Relaxed structures from a DFT study of the step SiCl2(g) → SiCl2* (at the two atoms of one dimer (bare Si and bare Si)) on clean Si(001)-2×1

They can include metastable forms, forms that only their symmetry keeps from distorting, and reference structures, such as a clean host or a free molecule. Many lattices were held, and may come from another functional. Learned potentials proposed many of the starting structures, and made any amorphous part.

A slab (2 Cl, 32 H and 113 Si atoms), relaxed in r2SCAN+rVV10 with the first 64 atoms held:
147
Lattice="15.3748 0 0 0 15.3748 0 0 0 22" pbc="T T F"
H 1.922 0.789 4.75
H 5.766 0.789 4.75
H 9.609 0.789 4.75
H 13.453 0.789 4.75
H 1.922 3.055 4.75
H 5.766 3.055 4.75
H 9.609 3.055 4.75
H 13.453 3.055 4.75
H 1.922 4.633 4.75
H 5.766 4.633 4.75
H 9.609 4.633 4.75
H 13.453 4.633 4.75
H 1.922 6.899 4.75
H 5.766 6.899 4.75
H 9.609 6.899 4.75
H 13.453 6.899 4.75
H 1.922 8.476 4.75
H 5.766 8.476 4.75
H 9.609 8.476 4.75
H 13.453 8.476 4.75
H 1.922 10.742 4.75
H 5.766 10.742 4.75
H 9.609 10.742 4.75
H 13.453 10.742 4.75
H 1.922 12.32 4.75
H 5.766 12.32 4.75
H 9.609 12.32 4.75
H 13.453 12.32 4.75
H 1.922 14.586 4.75
H 5.766 14.586 4.75
H 9.609 14.586 4.75
H 13.453 14.586 4.75
Si 1.922 1.922 5.718
Si 5.766 1.922 5.718
Si 9.609 1.922 5.718
Si 13.453 1.922 5.718
Si 1.922 5.766 5.718
Si 5.766 5.766 5.718
Si 9.609 5.766 5.718
Si 13.453 5.766 5.718
Si 1.922 9.609 5.718
Si 5.766 9.609 5.718
Si 9.609 9.609 5.718
Si 13.453 9.609 5.718
Si 1.922 13.453 5.718
Si 5.766 13.453 5.718
Si 9.609 13.453 5.718
Si 13.453 13.453 5.718
Si 0 1.922 7.077
Si 3.844 1.922 7.077
Si 7.687 1.922 7.077
Si 11.531 1.922 7.077
Si 0 5.766 7.077
Si 3.844 5.766 7.077
Si 7.687 5.766 7.077
Si 11.531 5.766 7.077
Si 0 9.609 7.077
Si 3.844 9.609 7.077
Si 7.687 9.609 7.077
Si 11.531 9.609 7.077
Si 0 13.453 7.077
Si 3.844 13.453 7.077
Si 7.687 13.453 7.077
Si 11.531 13.453 7.077
Si 3.862 0 8.436
Si 7.623 0 8.429
Si 11.547 0 8.432
Si 15.314 0 8.427
Si 3.902 3.841 8.426
Si 7.671 3.842 8.432
Si 11.589 3.843 8.433
Si 15.356 3.843 8.433
Si 3.862 7.687 8.436
Si 7.637 7.687 8.435
Si 11.552 7.687 8.435
Si 15.31 7.687 8.433
Si 3.902 11.534 8.426
Si 7.671 11.533 8.432
Si 11.589 11.531 8.433
Si 15.356 11.531 8.433
Si 1.891 0 9.688
Si 9.576 0 9.683
Si 1.951 3.843 9.687
Si 9.634 3.845 9.695
Si 1.891 7.687 9.689
Si 9.59 7.687 9.7
Si 1.951 11.531 9.686
Si 9.634 11.53 9.695
Si 5.741 0 9.893
Si 13.429 0 9.881
Si 5.789 3.832 9.876
Si 13.48 3.845 9.887
Si 5.747 7.687 9.887
Si 13.426 7.687 9.897
Si 5.788 11.543 9.876
Si 13.48 11.53 9.887
Si 1.925 1.922 11.012
Si 9.61 1.917 11.01
Si 1.92 5.764 11.013
Si 9.643 5.763 11.018
Si 1.92 9.61 11.012
Si 9.643 9.611 11.017
Si 1.924 13.452 11.013
Si 9.61 13.458 11.011
Si 5.771 1.922 11.302
Si 13.46 1.918 11.287
Si 5.746 5.75 11.277
Si 13.45 5.758 11.303
Si 5.746 9.625 11.277
Si 13.45 9.616 11.303
Si 5.771 13.453 11.302
Si 13.46 13.456 11.286
Si 0.109 1.814 12.545
Si 3.739 2.029 12.547
Si 11.434 2.014 12.532
Si 3.734 5.654 12.547
Si 11.417 5.666 12.549
Si 7.785 5.753 12.5
Si 0.105 5.87 12.546
Si 0.105 9.503 12.547
Si 7.785 9.621 12.499
Si 3.733 9.722 12.547
Si 11.417 9.709 12.548
Si 3.74 13.347 12.548
Si 11.435 13.362 12.533
Si 0.108 13.558 12.546
Si 7.803 1.799 12.557
Si 7.802 13.575 12.557
Si 2.855 0 13.28
Si 10.543 0 13.279
Si 0.99 3.843 13.282
Si 8.741 3.789 13.303
Si 2.86 7.688 13.278
Si 0.991 11.53 13.282
Si 8.74 11.585 13.303
Si 8.433 7.687 13.644
Si 10.889 7.688 13.639
Si 0.631 -0.001 14.001
Si 8.319 0 14.022
Si 3.216 3.841 14.007
Si 10.96 3.825 13.99
Si 0.635 7.686 13.998
Si 3.216 11.535 14.007
Si 10.959 11.549 13.989
Si 9.654 7.688 15.604
Cl 9.584 6.013 16.777
Cl 9.581 9.364 16.776

A slab (2 Cl, 32 H and 113 Si atoms), relaxed in rev-vdW-DF2 with the first 64 atoms held:
147
Lattice="15.3748 0 0 0 15.3748 0 0 0 22" pbc="T T F"
H 1.922 0.789 4.75
H 5.766 0.789 4.75
H 9.609 0.789 4.75
H 13.453 0.789 4.75
H 1.922 3.055 4.75
H 5.766 3.055 4.75
H 9.609 3.055 4.75
H 13.453 3.055 4.75
H 1.922 4.633 4.75
H 5.766 4.633 4.75
H 9.609 4.633 4.75
H 13.453 4.633 4.75
H 1.922 6.899 4.75
H 5.766 6.899 4.75
H 9.609 6.899 4.75
H 13.453 6.899 4.75
H 1.922 8.476 4.75
H 5.766 8.476 4.75
H 9.609 8.476 4.75
H 13.453 8.476 4.75
H 1.922 10.742 4.75
H 5.766 10.742 4.75
H 9.609 10.742 4.75
H 13.453 10.742 4.75
H 1.922 12.32 4.75
H 5.766 12.32 4.75
H 9.609 12.32 4.75
H 13.453 12.32 4.75
H 1.922 14.586 4.75
H 5.766 14.586 4.75
H 9.609 14.586 4.75
H 13.453 14.586 4.75
Si 1.922 1.922 5.718
Si 5.766 1.922 5.718
Si 9.609 1.922 5.718
Si 13.453 1.922 5.718
Si 1.922 5.766 5.718
Si 5.766 5.766 5.718
Si 9.609 5.766 5.718
Si 13.453 5.766 5.718
Si 1.922 9.609 5.718
Si 5.766 9.609 5.718
Si 9.609 9.609 5.718
Si 13.453 9.609 5.718
Si 1.922 13.453 5.718
Si 5.766 13.453 5.718
Si 9.609 13.453 5.718
Si 13.453 13.453 5.718
Si 0 1.922 7.077
Si 3.844 1.922 7.077
Si 7.687 1.922 7.077
Si 11.531 1.922 7.077
Si 0 5.766 7.077
Si 3.844 5.766 7.077
Si 7.687 5.766 7.077
Si 11.531 5.766 7.077
Si 0 9.609 7.077
Si 3.844 9.609 7.077
Si 7.687 9.609 7.077
Si 11.531 9.609 7.077
Si 0 13.453 7.077
Si 3.844 13.453 7.077
Si 7.687 13.453 7.077
Si 11.531 13.453 7.077
Si 3.862 0 8.448
Si 7.622 0 8.442
Si 11.547 0 8.444
Si 15.315 0 8.441
Si 3.901 3.841 8.439
Si 7.672 3.842 8.443
Si 11.589 3.843 8.446
Si 15.357 3.843 8.444
Si 3.861 7.687 8.448
Si 7.636 7.687 8.448
Si 11.551 7.687 8.447
Si 15.309 7.687 8.447
Si 3.901 11.534 8.439
Si 7.672 11.533 8.444
Si 11.589 11.531 8.446
Si 15.357 11.532 8.444
Si 1.893 -0.001 9.714
Si 9.576 0 9.708
Si 1.949 3.843 9.712
Si 9.633 3.846 9.721
Si 1.892 7.687 9.714
Si 9.59 7.687 9.726
Si 1.949 11.531 9.712
Si 9.633 11.53 9.721
Si 5.74 0 9.914
Si 13.428 0 9.9
Si 5.79 3.831 9.894
Si 13.481 3.844 9.906
Si 5.746 7.687 9.906
Si 13.424 7.687 9.918
Si 5.789 11.543 9.894
Si 13.481 11.53 9.906
Si 1.925 1.922 11.049
Si 9.609 1.917 11.047
Si 1.92 5.764 11.05
Si 1.92 9.61 11.049
Si 9.61 13.458 11.049
Si 9.643 5.763 11.057
Si 9.643 9.611 11.056
Si 1.925 13.452 11.05
Si 5.772 1.922 11.331
Si 13.461 1.918 11.314
Si 5.742 5.749 11.301
Si 13.45 5.757 11.33
Si 5.741 9.625 11.302
Si 13.45 9.617 11.33
Si 5.772 13.452 11.33
Si 13.462 13.456 11.314
Si 7.776 5.749 12.542
Si 7.776 9.625 12.541
Si 0.104 1.805 12.591
Si 7.798 1.788 12.604
Si 3.745 2.039 12.593
Si 11.44 2.023 12.578
Si 3.737 5.645 12.594
Si 11.424 5.651 12.594
Si 0.1 5.878 12.592
Si 0.1 9.494 12.593
Si 3.737 9.732 12.594
Si 11.424 9.724 12.593
Si 3.746 13.338 12.594
Si 11.441 13.353 12.579
Si 0.104 13.567 12.591
Si 7.797 13.586 12.605
Si 2.853 0.001 13.327
Si 10.541 0.001 13.327
Si 0.992 3.842 13.329
Si 2.856 7.688 13.326
Si 0.993 11.53 13.33
Si 8.749 3.783 13.356
Si 8.747 11.591 13.355
Si 8.425 7.687 13.695
Si 10.901 7.688 13.677
Si 0.613 -0.002 14.092
Si 8.301 0 14.116
Si 3.234 3.841 14.098
Si 10.984 3.823 14.087
Si 0.615 7.686 14.09
Si 3.235 11.535 14.099
Si 10.983 11.552 14.085
Si 9.666 7.688 15.662
Cl 9.592 5.993 16.846
Cl 9.589 9.383 16.845

A slab (2 Cl, 32 H and 113 Si atoms), relaxed in PBEsol with the first 64 atoms held:
147
Lattice="15.3748 0 0 0 15.3748 0 0 0 22" pbc="T T F"
H 1.922 0.789 4.75
H 5.766 0.789 4.75
H 9.609 0.789 4.75
H 13.453 0.789 4.75
H 1.922 3.055 4.75
H 5.766 3.055 4.75
H 9.609 3.055 4.75
H 13.453 3.055 4.75
H 1.922 4.633 4.75
H 5.766 4.633 4.75
H 9.609 4.633 4.75
H 13.453 4.633 4.75
H 1.922 6.899 4.75
H 5.766 6.899 4.75
H 9.609 6.899 4.75
H 13.453 6.899 4.75
H 1.922 8.476 4.75
H 5.766 8.476 4.75
H 9.609 8.476 4.75
H 13.453 8.476 4.75
H 1.922 10.742 4.75
H 5.766 10.742 4.75
H 9.609 10.742 4.75
H 13.453 10.742 4.75
H 1.922 12.32 4.75
H 5.766 12.32 4.75
H 9.609 12.32 4.75
H 13.453 12.32 4.75
H 1.922 14.586 4.75
H 5.766 14.586 4.75
H 9.609 14.586 4.75
H 13.453 14.586 4.75
Si 1.922 1.922 5.718
Si 5.766 1.922 5.718
Si 9.609 1.922 5.718
Si 13.453 1.922 5.718
Si 1.922 5.766 5.718
Si 5.766 5.766 5.718
Si 9.609 5.766 5.718
Si 13.453 5.766 5.718
Si 1.922 9.609 5.718
Si 5.766 9.609 5.718
Si 9.609 9.609 5.718
Si 13.453 9.609 5.718
Si 1.922 13.453 5.718
Si 5.766 13.453 5.718
Si 9.609 13.453 5.718
Si 13.453 13.453 5.718
Si 0 1.922 7.077
Si 3.844 1.922 7.077
Si 7.687 1.922 7.077
Si 11.531 1.922 7.077
Si 0 5.766 7.077
Si 3.844 5.766 7.077
Si 7.687 5.766 7.077
Si 11.531 5.766 7.077
Si 0 9.609 7.077
Si 3.844 9.609 7.077
Si 7.687 9.609 7.077
Si 11.531 9.609 7.077
Si 0 13.453 7.077
Si 3.844 13.453 7.077
Si 7.687 13.453 7.077
Si 11.531 13.453 7.077
Si 3.861 0 8.435
Si 7.617 0 8.429
Si 11.547 0 8.431
Si 15.308 0 8.428
Si 3.906 3.841 8.426
Si 7.671 3.842 8.431
Si 11.593 3.843 8.434
Si 15.356 3.843 8.432
Si 3.862 7.687 8.435
Si 7.632 7.687 8.436
Si 11.552 7.687 8.434
Si 15.303 7.687 8.434
Si 3.906 11.534 8.425
Si 7.672 11.533 8.431
Si 11.593 11.531 8.435
Si 15.356 11.532 8.432
Si 1.889 0 9.687
Si 9.574 -0.001 9.683
Si 1.952 3.843 9.686
Si 9.635 3.845 9.697
Si 1.889 7.687 9.687
Si 9.59 7.687 9.701
Si 1.952 11.532 9.686
Si 9.635 11.53 9.698
Si 5.736 0 9.893
Si 13.424 0 9.882
Si 5.792 3.83 9.874
Si 13.483 3.843 9.886
Si 5.743 7.687 9.887
Si 13.422 7.687 9.898
Si 5.791 11.544 9.874
Si 13.483 11.531 9.886
Si 1.924 1.922 11.014
Si 9.609 1.916 11.015
Si 1.92 5.764 11.015
Si 9.64 5.764 11.024
Si 1.92 9.61 11.014
Si 9.641 9.61 11.023
Si 1.924 13.453 11.015
Si 9.61 13.459 11.017
Si 5.771 1.921 11.298
Si 13.459 1.918 11.285
Si 5.739 5.748 11.269
Si 13.45 5.757 11.297
Si 5.738 9.626 11.269
Si 13.451 9.618 11.298
Si 5.772 13.453 11.297
Si 13.459 13.456 11.284
Si 0.106 1.797 12.544
Si 3.742 2.046 12.545
Si 11.436 2.03 12.536
Si 3.734 5.636 12.547
Si 11.422 5.644 12.545
Si 7.774 5.749 12.494
Si 0.102 5.885 12.543
Si 0.103 9.487 12.543
Si 7.774 9.624 12.493
Si 3.733 9.741 12.547
Si 11.421 9.731 12.544
Si 3.743 13.331 12.545
Si 11.437 13.346 12.537
Si 0.105 13.574 12.544
Si 7.798 1.776 12.557
Si 7.797 13.599 12.558
Si 2.839 0.001 13.231
Si 10.523 0.001 13.236
Si 1.006 3.842 13.233
Si 2.843 7.688 13.229
Si 1.007 11.53 13.234
Si 8.762 3.777 13.251
Si 8.759 11.597 13.251
Si 8.448 7.687 13.627
Si 10.894 7.688 13.601
Si 3.215 3.84 14.033
Si 10.96 3.827 14.023
Si 0.634 7.686 14.022
Si 3.216 11.537 14.034
Si 10.959 11.548 14.021
Si 0.632 15.373 14.026
Si 8.316 0 14.056
Si 9.683 7.688 15.592
Cl 9.632 6.007 16.775
Cl 9.628 9.369 16.774
